Relaxed structures from a DFT study of MoF6 adsorbed on fluorinated wurtzite ZnO(10-10), with 11.9 F per nm²

They can include metastable forms and reference structures, such as a clean host or a free molecule. Learned potentials proposed many of the starting structures, and made any amorphous part.

A slab (F38MoO48Zn64), relaxed in r2SCAN+rVV10 with the first 72 atoms held:
151
Lattice="12.9027 0 0 0 10.3924 0 0 0 34" pbc="T T F"
F 0.228 5.084 5
F 6.679 5.086 5.002
F 0.231 10.291 5
F 6.679 10.28 5.001
F 3.348 4.795 5.56
F 9.8 4.792 5.567
F 3.35 9.99 5.565
F 9.803 9.985 5.575
Zn 5.143 0.086 6.165
Zn 11.598 0.092 6.163
Zn 5.142 5.278 6.165
Zn 11.596 5.282 6.166
Zn 1.609 5.006 6.352
Zn 8.059 5.004 6.354
Zn 1.609 10.204 6.354
Zn 8.057 10.197 6.355
O 4.894 1.881 6.752
O 11.345 1.885 6.753
O 4.891 7.072 6.755
O 11.343 7.074 6.755
F 1.657 1.815 6.924
F 8.106 1.809 6.923
F 1.655 7.01 6.924
F 8.105 7.008 6.924
Zn 6.365 2.623 7.646
Zn 12.816 2.628 7.646
O 0.067 4.546 7.565
O 6.515 4.541 7.564
Zn 6.362 7.818 7.645
Zn 12.815 7.821 7.645
O 0.065 9.74 7.562
O 6.511 9.736 7.564
Zn 3.394 2.386 7.68
Zn 9.843 2.387 7.68
Zn 3.392 7.582 7.68
Zn 9.842 7.583 7.68
F 2.96 4.326 7.984
F 9.396 4.321 7.989
F 2.952 9.521 7.987
F 9.393 9.515 7.994
Zn 0.012 5.168 9.414
Zn 6.463 5.165 9.413
Zn 0.011 10.362 9.412
Zn 6.462 10.361 9.413
O 0.015 1.943 9.505
O 6.466 1.941 9.506
O 0.015 7.141 9.506
O 6.466 7.138 9.506
O 3.229 1.921 9.574
O 9.68 1.92 9.573
O 3.228 7.118 9.574
O 9.68 7.115 9.574
Zn 3.212 5.186 9.766
Zn 9.664 5.185 9.766
Zn 3.213 10.382 9.767
Zn 9.664 10.382 9.767
Zn 1.595 2.583 10.441
Zn 4.875 2.57 10.447
Zn 8.046 2.583 10.441
Zn 11.327 2.569 10.447
Zn 1.595 7.781 10.441
Zn 4.876 7.765 10.447
Zn 8.047 7.78 10.441
Zn 11.326 7.766 10.447
O 1.552 4.545 10.519
O 4.884 4.542 10.481
O 8.002 4.544 10.52
O 11.336 4.541 10.481
O 1.551 9.742 10.519
O 4.884 9.737 10.481
O 8.002 9.741 10.52
O 11.336 9.738 10.481
O 1.572 1.939 12.303
O 4.931 1.963 12.342
O 8.077 1.955 12.284
O 11.366 1.955 12.312
Zn 4.883 5.211 12.326
O 11.323 7.119 12.341
O 1.565 7.162 12.322
O 7.983 7.15 12.31
Zn 11.333 10.382 12.341
Zn 8.004 0.001 12.384
Zn 11.334 5.14 12.365
Zn 1.555 5.198 12.368
Zn 8.032 5.185 12.368
O 4.86 7.179 12.357
Zn 1.554 10.367 12.387
Zn 4.895 10.377 12.359
Zn 3.236 2.568 13.029
Zn 9.698 2.565 13.127
Zn 3.196 7.85 13.103
Zn 9.659 7.79 13.059
O 3.243 4.519 13.203
O 9.661 4.519 13.243
O 9.672 9.727 13.203
O 0.015 4.514 13.325
O 6.426 4.559 13.325
O 12.882 9.707 13.303
O 3.239 9.79 13.287
Zn 0.021 2.535 13.42
Zn 6.528 2.577 13.391
Zn 12.895 7.743 13.428
Zn 6.46 7.822 13.393
O 6.439 9.773 13.369
F 9.334 6.923 14.825
F 10.079 1.743 14.878
F 3.011 1.943 14.887
F 2.964 6.905 14.861
O 7.029 1.926 15.085
Zn 3.22 4.931 15.059
Zn 6.47 5.322 15.076
Zn 9.854 10.171 15.103
Zn 6.47 0.131 15.238
O 0.055 1.883 15.245
Zn 9.777 4.974 15.153
Zn 12.764 5.144 15.191
Zn 3.272 10.358 15.184
Zn 12.742 10.378 15.17
O 0.047 7.056 15.255
O 6.46 7.224 15.261
F 1.594 9.456 15.681
F 8.153 9.516 15.811
F 1.623 4.292 15.916
F 8.031 4.583 15.98
O 11.277 4.448 16.063
F 4.808 5.046 16.079
O 11.313 9.565 16.06
O 4.864 9.828 16.113
Zn 11.387 2.602 16.549
Zn 1.567 7.582 16.454
Zn 8.057 7.617 16.495
Zn 1.472 2.286 16.582
Zn 5.112 7.901 16.587
Zn 11.565 7.784 16.656
Zn 7.738 2.431 16.774
F 4.762 2.696 16.891
F 2.749 0.947 17.2
F 9.568 2.333 17.316
F 9.779 7.274 17.27
F 3.325 7.615 17.253
Zn 4.78 0.741 17.548
F 6.745 0.877 17.6
F 12.895 2.473 17.799
F 0.207 7.616 17.822
F 6.637 7.85 17.794
O 6.616 3.623 18.134
F 3.124 3.902 18.129
Mo 4.97 3.767 18.562
F 4.946 5.598 18.583
F 4.636 1.894 19.154
F 5.029 3.87 20.375

A slab (F38MoO48Zn64), relaxed in r2SCAN+rVV10 with the first 72 atoms held:
151
Lattice="12.9027 0 0 0 10.3924 0 0 0 34" pbc="T T F"
F 0.228 5.084 5
F 6.679 5.086 5.002
F 0.231 10.291 5
F 6.679 10.28 5.001
F 3.348 4.795 5.56
F 9.8 4.792 5.567
F 3.35 9.99 5.565
F 9.803 9.985 5.575
Zn 5.143 0.086 6.165
Zn 11.598 0.092 6.163
Zn 5.142 5.278 6.165
Zn 11.596 5.282 6.166
Zn 1.609 5.006 6.352
Zn 8.059 5.004 6.354
Zn 1.609 10.204 6.354
Zn 8.057 10.197 6.355
O 4.894 1.881 6.752
O 11.345 1.885 6.753
O 4.891 7.072 6.755
O 11.343 7.074 6.755
F 1.657 1.815 6.924
F 8.106 1.809 6.923
F 1.655 7.01 6.924
F 8.105 7.008 6.924
Zn 6.365 2.623 7.646
Zn 12.816 2.628 7.646
O 0.067 4.546 7.565
O 6.515 4.541 7.564
Zn 6.362 7.818 7.645
Zn 12.815 7.821 7.645
O 0.065 9.74 7.562
O 6.511 9.736 7.564
Zn 3.394 2.386 7.68
Zn 9.843 2.387 7.68
Zn 3.392 7.582 7.68
Zn 9.842 7.583 7.68
F 2.96 4.326 7.984
F 9.396 4.321 7.989
F 2.952 9.521 7.987
F 9.393 9.515 7.994
Zn 0.012 5.168 9.414
Zn 6.463 5.165 9.413
Zn 0.011 10.362 9.412
Zn 6.462 10.361 9.413
O 0.015 1.943 9.505
O 6.466 1.941 9.506
O 0.015 7.141 9.506
O 6.466 7.138 9.506
O 3.229 1.921 9.574
O 9.68 1.92 9.573
O 3.228 7.118 9.574
O 9.68 7.115 9.574
Zn 3.212 5.186 9.766
Zn 9.664 5.185 9.766
Zn 3.213 10.382 9.767
Zn 9.664 10.382 9.767
Zn 1.595 2.583 10.441
Zn 4.875 2.57 10.447
Zn 8.046 2.583 10.441
Zn 11.327 2.569 10.447
Zn 1.595 7.781 10.441
Zn 4.876 7.765 10.447
Zn 8.047 7.78 10.441
Zn 11.326 7.766 10.447
O 1.552 4.545 10.519
O 4.884 4.542 10.481
O 8.002 4.544 10.52
O 11.336 4.541 10.481
O 1.551 9.742 10.519
O 4.884 9.737 10.481
O 8.002 9.741 10.52
O 11.336 9.738 10.481
O 1.562 1.939 12.299
O 11.342 1.948 12.307
O 4.902 1.969 12.348
O 8.042 1.986 12.301
Zn 4.881 5.188 12.349
Zn 11.346 5.163 12.341
O 1.569 7.121 12.308
O 11.332 7.136 12.334
O 7.999 7.153 12.307
Zn 4.886 10.381 12.347
Zn 11.35 10.379 12.337
Zn 8.011 0.028 12.369
Zn 1.594 5.155 12.396
Zn 8.01 5.189 12.377
O 4.883 7.159 12.357
Zn 1.574 10.367 12.387
Zn 9.669 7.814 13.041
Zn 3.213 2.57 13.075
Zn 9.691 2.598 13.103
Zn 3.201 7.757 13.109
O 9.671 4.548 13.204
O 3.249 9.7 13.249
O 9.672 9.75 13.192
O 0.004 4.511 13.292
O 3.277 4.508 13.297
O 12.901 9.688 13.287
O 6.444 9.771 13.332
Zn 0.002 2.539 13.406
Zn 6.493 2.636 13.387
O 6.419 4.627 13.417
Zn 0.012 7.724 13.414
Zn 6.479 7.814 13.386
F 2.817 1.71 14.814
F 9.422 6.998 14.832
F 9.897 1.782 14.88
F 2.892 6.831 14.881
Zn 6.469 0.144 15.149
O 6.804 1.991 15.121
Zn 9.867 5.045 15.089
Zn 3.323 10.207 15.132
Zn 9.88 10.201 15.085
Zn 12.726 10.326 15.148
O 12.808 1.842 15.206
Zn 3.283 4.858 15.207
Zn 12.793 5.164 15.161
Zn 6.522 5.404 15.19
O 0.067 7.076 15.252
O 6.562 7.333 15.283
F 1.536 4.108 15.679
F 1.599 9.524 15.758
F 8.145 4.568 15.854
F 8.161 9.671 15.86
O 11.309 4.49 16.064
O 11.297 9.545 16.063
O 4.893 10.014 16.157
F 4.841 5.618 16.298
F 4.099 3.346 16.399
Zn 1.389 2.194 16.463
Zn 11.357 2.641 16.542
Zn 1.606 7.59 16.461
Zn 8.131 7.737 16.51
Zn 5.211 8.084 16.636
Zn 7.769 2.496 16.669
Zn 11.591 7.766 16.656
F 3.38 7.837 17.204
F 2.801 1.182 17.332
F 9.543 2.403 17.326
F 9.806 7.293 17.299
Zn 4.753 1.201 17.384
F 6.308 3.915 17.357
F 2.875 5.022 17.601
F 6.616 1.25 17.746
F 12.881 2.445 17.757
F 0.242 7.601 17.816
F 6.737 8.095 17.805
Mo 4.564 4.386 18.174
F 5.728 5.701 18.745
O 4.587 2.796 18.764
F 3.796 4.881 19.773

A slab (F38MoO48Zn64), relaxed in r2SCAN+rVV10 with the first 72 atoms held:
151
Lattice="12.9027 0 0 0 10.3924 0 0 0 34" pbc="T T F"
F 0.228 5.084 5
F 6.679 5.086 5.002
F 0.231 10.291 5
F 6.679 10.28 5.001
F 3.348 4.795 5.56
F 9.8 4.792 5.567
F 3.35 9.99 5.565
F 9.803 9.985 5.575
Zn 5.143 0.086 6.165
Zn 11.598 0.092 6.163
Zn 5.142 5.278 6.165
Zn 11.596 5.282 6.166
Zn 1.609 5.006 6.352
Zn 8.059 5.004 6.354
Zn 1.609 10.204 6.354
Zn 8.057 10.197 6.355
O 4.894 1.881 6.752
O 11.345 1.885 6.753
O 4.891 7.072 6.755
O 11.343 7.074 6.755
F 1.657 1.815 6.924
F 8.106 1.809 6.923
F 1.655 7.01 6.924
F 8.105 7.008 6.924
Zn 6.365 2.623 7.646
Zn 12.816 2.628 7.646
O 0.067 4.546 7.565
O 6.515 4.541 7.564
Zn 6.362 7.818 7.645
Zn 12.815 7.821 7.645
O 0.065 9.74 7.562
O 6.511 9.736 7.564
Zn 3.394 2.386 7.68
Zn 9.843 2.387 7.68
Zn 3.392 7.582 7.68
Zn 9.842 7.583 7.68
F 2.96 4.326 7.984
F 9.396 4.321 7.989
F 2.952 9.521 7.987
F 9.393 9.515 7.994
Zn 0.012 5.168 9.414
Zn 6.463 5.165 9.413
Zn 0.011 10.362 9.412
Zn 6.462 10.361 9.413
O 0.015 1.943 9.505
O 6.466 1.941 9.506
O 0.015 7.141 9.506
O 6.466 7.138 9.506
O 3.229 1.921 9.574
O 9.68 1.92 9.573
O 3.228 7.118 9.574
O 9.68 7.115 9.574
Zn 3.212 5.186 9.766
Zn 9.664 5.185 9.766
Zn 3.213 10.382 9.767
Zn 9.664 10.382 9.767
Zn 1.595 2.583 10.441
Zn 4.875 2.57 10.447
Zn 8.046 2.583 10.441
Zn 11.327 2.569 10.447
Zn 1.595 7.781 10.441
Zn 4.876 7.765 10.447
Zn 8.047 7.78 10.441
Zn 11.326 7.766 10.447
O 1.552 4.545 10.519
O 4.884 4.542 10.481
O 8.002 4.544 10.52
O 11.336 4.541 10.481
O 1.551 9.742 10.519
O 4.884 9.737 10.481
O 8.002 9.741 10.52
O 11.336 9.738 10.481
O 1.576 1.969 12.321
O 4.89 1.969 12.342
O 7.996 1.955 12.31
Zn 4.88 5.2 12.347
Zn 8.045 5.217 12.348
Zn 11.382 5.176 12.337
O 11.344 7.145 12.336
O 1.557 7.151 12.308
O 4.894 7.174 12.344
O 7.99 7.176 12.325
Zn 4.883 10.39 12.341
Zn 1.531 0.005 12.359
O 11.344 1.943 12.354
Zn 1.6 5.188 12.399
Zn 8.026 10.384 12.369
Zn 11.316 10.358 12.353
Zn 9.666 2.593 13.044
Zn 3.224 2.65 13.066
Zn 3.211 7.832 13.059
Zn 9.675 7.781 13.064
O 9.697 4.531 13.177
O 9.659 9.719 13.246
O 3.215 9.78 13.188
O 0.019 4.511 13.307
O 6.472 4.511 13.255
O 3.266 4.577 13.3
O 12.878 9.722 13.294
O 6.451 9.793 13.347
Zn 0.032 2.549 13.45
Zn 6.461 2.55 13.425
Zn 0.028 7.752 13.446
Zn 6.442 7.82 13.441
F 9.289 1.702 14.808
F 9.49 6.902 14.844
F 3.007 7.026 14.818
F 3.156 1.867 14.886
Zn 6.539 5.264 15.01
Zn 9.928 4.963 15.062
Zn 3.132 10.273 15.064
Zn 6.391 0.115 15.164
Zn 3.373 5.079 15.235
Zn 12.801 5.16 15.179
Zn 9.777 10.163 15.156
Zn 12.778 10.368 15.168
O 0.176 1.867 15.28
O 6.455 2.017 15.343
O 12.892 7.062 15.262
O 6.541 7.175 15.265
F 1.535 9.241 15.559
F 4.803 9.551 15.669
F 1.639 4.363 15.79
F 8.181 4.393 15.791
O 11.344 4.343 16.037
F 8.018 9.635 15.972
O 5.038 4.855 16.118
O 11.293 9.65 16.052
Zn 8.132 2.45 16.473
Zn 8.012 7.539 16.49
Zn 1.715 2.387 16.553
Zn 1.535 7.465 16.6
Zn 11.527 7.837 16.604
Zn 11.671 2.583 16.664
Zn 5.251 2.976 16.742
F 2.735 0.494 17.004
Zn 5.117 6.723 16.956
F 9.864 2.055 17.217
F 3.132 6.484 17.172
F 3.418 2.971 17.291
F 9.729 7.481 17.285
F 6.843 2.884 17.83
F 6.821 6.801 17.849
F 0.052 7.473 17.844
F 0.28 2.446 17.85
O 4.985 0.685 18.042
F 4.763 8.514 18.017
F 2.359 8.842 18.183
Mo 3.769 10.075 18.618
F 2.66 0.827 19.507
F 4.347 9.575 20.268

A slab (F38MoO48Zn64), relaxed in r2SCAN+rVV10 with the first 72 atoms held:
151
Lattice="12.9027 0 0 0 10.3924 0 0 0 34" pbc="T T F"
F 0.228 5.084 5
F 6.679 5.086 5.002
F 0.231 10.291 5
F 6.679 10.28 5.001
F 3.348 4.795 5.56
F 9.8 4.792 5.567
F 3.35 9.99 5.565
F 9.803 9.985 5.575
Zn 5.143 0.086 6.165
Zn 11.598 0.092 6.163
Zn 5.142 5.278 6.165
Zn 11.596 5.282 6.166
Zn 1.609 5.006 6.352
Zn 8.059 5.004 6.354
Zn 1.609 10.204 6.354
Zn 8.057 10.197 6.355
O 4.894 1.881 6.752
O 11.345 1.885 6.753
O 4.891 7.072 6.755
O 11.343 7.074 6.755
F 1.657 1.815 6.924
F 8.106 1.809 6.923
F 1.655 7.01 6.924
F 8.105 7.008 6.924
Zn 6.365 2.623 7.646
Zn 12.816 2.628 7.646
O 0.067 4.546 7.565
O 6.515 4.541 7.564
Zn 6.362 7.818 7.645
Zn 12.815 7.821 7.645
O 0.065 9.74 7.562
O 6.511 9.736 7.564
Zn 3.394 2.386 7.68
Zn 9.843 2.387 7.68
Zn 3.392 7.582 7.68
Zn 9.842 7.583 7.68
F 2.96 4.326 7.984
F 9.396 4.321 7.989
F 2.952 9.521 7.987
F 9.393 9.515 7.994
Zn 0.012 5.168 9.414
Zn 6.463 5.165 9.413
Zn 0.011 10.362 9.412
Zn 6.462 10.361 9.413
O 0.015 1.943 9.505
O 6.466 1.941 9.506
O 0.015 7.141 9.506
O 6.466 7.138 9.506
O 3.229 1.921 9.574
O 9.68 1.92 9.573
O 3.228 7.118 9.574
O 9.68 7.115 9.574
Zn 3.212 5.186 9.766
Zn 9.664 5.185 9.766
Zn 3.213 10.382 9.767
Zn 9.664 10.382 9.767
Zn 1.595 2.583 10.441
Zn 4.875 2.57 10.447
Zn 8.046 2.583 10.441
Zn 11.327 2.569 10.447
Zn 1.595 7.781 10.441
Zn 4.876 7.765 10.447
Zn 8.047 7.78 10.441
Zn 11.326 7.766 10.447
O 1.552 4.545 10.519
O 4.884 4.542 10.481
O 8.002 4.544 10.52
O 11.336 4.541 10.481
O 1.551 9.742 10.519
O 4.884 9.737 10.481
O 8.002 9.741 10.52
O 11.336 9.738 10.481
O 11.335 1.946 12.317
O 1.56 1.959 12.299
O 8.017 1.951 12.295
Zn 11.362 5.197 12.322
O 1.569 7.138 12.307
O 4.893 7.137 12.343
O 8.008 7.161 12.307
O 11.343 7.163 12.325
Zn 11.344 10.37 12.346
O 4.882 1.944 12.351
Zn 1.608 5.171 12.408
Zn 4.861 5.161 12.357
Zn 8.001 5.2 12.362
Zn 1.599 10.385 12.39
Zn 4.887 10.36 12.364
Zn 8.008 10.385 12.382
Zn 9.671 2.618 13.034
Zn 3.215 2.56 13.103
Zn 3.223 7.789 13.074
Zn 9.671 7.806 13.052
O 9.684 4.559 13.162
O 9.675 9.743 13.221
O 0.004 4.544 13.303
O 3.257 4.495 13.342
O 6.434 4.503 13.304
O 3.251 9.72 13.287
O 0.013 9.762 13.32
Zn 6.484 2.525 13.424
Zn 12.899 2.574 13.373
Zn 0.02 7.792 13.386
Zn 6.469 7.806 13.4
O 6.445 9.775 13.379
F 2.747 1.598 14.798
F 9.57 1.797 14.822
F 2.961 6.93 14.83
F 9.555 6.987 14.847
Zn 9.876 5.018 15.044
Zn 6.459 5.225 15.083
Zn 12.673 5.267 15.129
Zn 9.837 10.227 15.111
Zn 12.787 0.044 15.178
O 6.631 1.941 15.248
O 12.891 1.975 15.223
O 6.644 7.145 15.201
O 12.853 7.174 15.218
Zn 3.268 10.147 15.224
Zn 6.409 0.073 15.252
Zn 3.387 4.942 15.251
F 4.908 9.228 15.736
F 8.153 4.444 15.752
F 1.559 9.47 15.848
F 1.512 4.714 15.897
F 8.112 9.634 15.921
O 11.279 4.466 16.081
O 11.309 9.739 16.096
Zn 1.505 2.598 16.331
O 4.972 5.197 16.314
Zn 1.506 7.474 16.431
Zn 8.04 2.471 16.452
Zn 8.063 7.631 16.467
Zn 11.512 2.658 16.631
F 3.323 3.203 16.557
Zn 11.529 7.927 16.64
Zn 5.101 7.222 16.665
F 3.432 0.519 17.203
F 3.237 7.367 17.249
F 9.742 2.16 17.283
F 9.756 7.462 17.31
Zn 5.107 3.613 17.416
F 5.947 0.543 17.611
F 0.226 2.544 17.754
F 6.932 3.297 17.811
F 0.142 7.6 17.801
F 6.629 7.592 17.788
F 4.503 2.41 18.77
O 4.524 9.056 18.834
Mo 4.515 0.323 18.851
F 2.945 0.593 19.743
F 5.615 0.594 20.274

A slab (F38MoO48Zn64), relaxed in r2SCAN+rVV10 with the first 72 atoms held:
151
Lattice="12.9027 0 0 0 10.3924 0 0 0 34" pbc="T T F"
F 0.228 5.084 5
F 6.679 5.086 5.002
F 0.231 10.291 5
F 6.679 10.28 5.001
F 3.348 4.795 5.56
F 9.8 4.792 5.567
F 3.35 9.99 5.565
F 9.803 9.985 5.575
Zn 5.143 0.086 6.165
Zn 11.598 0.092 6.163
Zn 5.142 5.278 6.165
Zn 11.596 5.282 6.166
Zn 1.609 5.006 6.352
Zn 8.059 5.004 6.354
Zn 1.609 10.204 6.354
Zn 8.057 10.197 6.355
O 4.894 1.881 6.752
O 11.345 1.885 6.753
O 4.891 7.072 6.755
O 11.343 7.074 6.755
F 1.657 1.815 6.924
F 8.106 1.809 6.923
F 1.655 7.01 6.924
F 8.105 7.008 6.924
Zn 6.365 2.623 7.646
Zn 12.816 2.628 7.646
O 0.067 4.546 7.565
O 6.515 4.541 7.564
Zn 6.362 7.818 7.645
Zn 12.815 7.821 7.645
O 0.065 9.74 7.562
O 6.511 9.736 7.564
Zn 3.394 2.386 7.68
Zn 9.843 2.387 7.68
Zn 3.392 7.582 7.68
Zn 9.842 7.583 7.68
F 2.96 4.326 7.984
F 9.396 4.321 7.989
F 2.952 9.521 7.987
F 9.393 9.515 7.994
Zn 0.012 5.168 9.414
Zn 6.463 5.165 9.413
Zn 0.011 10.362 9.412
Zn 6.462 10.361 9.413
O 0.015 1.943 9.505
O 6.466 1.941 9.506
O 0.015 7.141 9.506
O 6.466 7.138 9.506
O 3.229 1.921 9.574
O 9.68 1.92 9.573
O 3.228 7.118 9.574
O 9.68 7.115 9.574
Zn 3.212 5.186 9.766
Zn 9.664 5.185 9.766
Zn 3.213 10.382 9.767
Zn 9.664 10.382 9.767
Zn 1.595 2.583 10.441
Zn 4.875 2.57 10.447
Zn 8.046 2.583 10.441
Zn 11.327 2.569 10.447
Zn 1.595 7.781 10.441
Zn 4.876 7.765 10.447
Zn 8.047 7.78 10.441
Zn 11.326 7.766 10.447
O 1.552 4.545 10.519
O 4.884 4.542 10.481
O 8.002 4.544 10.52
O 11.336 4.541 10.481
O 1.551 9.742 10.519
O 4.884 9.737 10.481
O 8.002 9.741 10.52
O 11.336 9.738 10.481
Zn 1.586 0.043 12.341
O 4.887 1.939 12.313
O 8.052 1.919 12.338
O 1.588 1.999 12.331
O 11.386 1.962 12.311
Zn 11.306 5.219 12.334
O 4.877 7.131 12.346
O 1.53 7.157 12.304
O 8.031 7.164 12.331
Zn 4.909 10.368 12.34
Zn 1.579 5.193 12.362
Zn 4.869 5.158 12.351
Zn 8.012 5.196 12.38
O 11.303 7.19 12.357
Zn 8.03 10.335 12.409
Zn 11.309 10.386 12.357
Zn 3.209 7.802 13.021
Zn 3.258 2.6 13.11
Zn 9.701 2.585 13.059
O 9.688 4.529 13.204
Zn 9.645 7.847 13.161
O 3.218 9.735 13.184
O 3.203 4.542 13.257
O 6.435 4.483 13.253
O 12.886 4.628 13.337
O 0.018 9.744 13.262
O 6.435 9.676 13.289
Zn 6.475 2.519 13.418
Zn 0.015 2.653 13.375
Zn 12.901 7.791 13.383
O 9.71 9.796 13.355
Zn 6.466 7.713 13.47
F 2.794 6.952 14.795
F 3.277 1.719 14.91
F 10.126 2.034 14.915
F 9.527 6.837 14.881
Zn 0.066 0.073 15.028
Zn 9.636 4.843 15.127
Zn 12.833 5.452 15.091
Zn 3.46 10.111 15.074
O 6.293 1.815 15.203
O 0.192 1.997 15.184
Zn 6.3 5.022 15.151
Zn 3.32 5.056 15.159
Zn 6.346 10.302 15.196
O 6.534 6.917 15.253
O 12.874 7.34 15.323
Zn 9.678 10.305 15.306
F 7.975 3.896 15.51
F 8.025 9.207 15.482
F 11.382 4.438 15.83
F 1.706 9.631 15.858
O 4.779 4.361 16.026
F 1.532 4.615 15.977
O 4.883 9.435 16.005
O 11.422 10.226 16.143
Zn 11.437 1.884 16.491
Zn 4.714 2.499 16.454
Zn 8.136 7.427 16.472
Zn 1.648 7.664 16.492
Zn 1.34 2.612 16.59
Zn 5.205 7.683 16.643
Zn 11.689 8.356 16.711
F 8.791 0.904 16.78
Zn 7.466 2.27 16.8
F 9.101 5.511 17.098
F 3.37 7.187 17.206
F 9.872 8.045 17.185
F 2.98 2.36 17.39
F 10.11 3.071 17.575
F 5.872 1.807 17.813
F 12.745 2.423 17.799
F 6.742 7.522 17.81
F 0.314 8.045 17.838
F 7.826 3.636 18.224
Mo 9.565 4.504 18.778
O 11.074 5.202 18.758
F 8.594 5.769 19.644
F 9.695 3.387 20.201
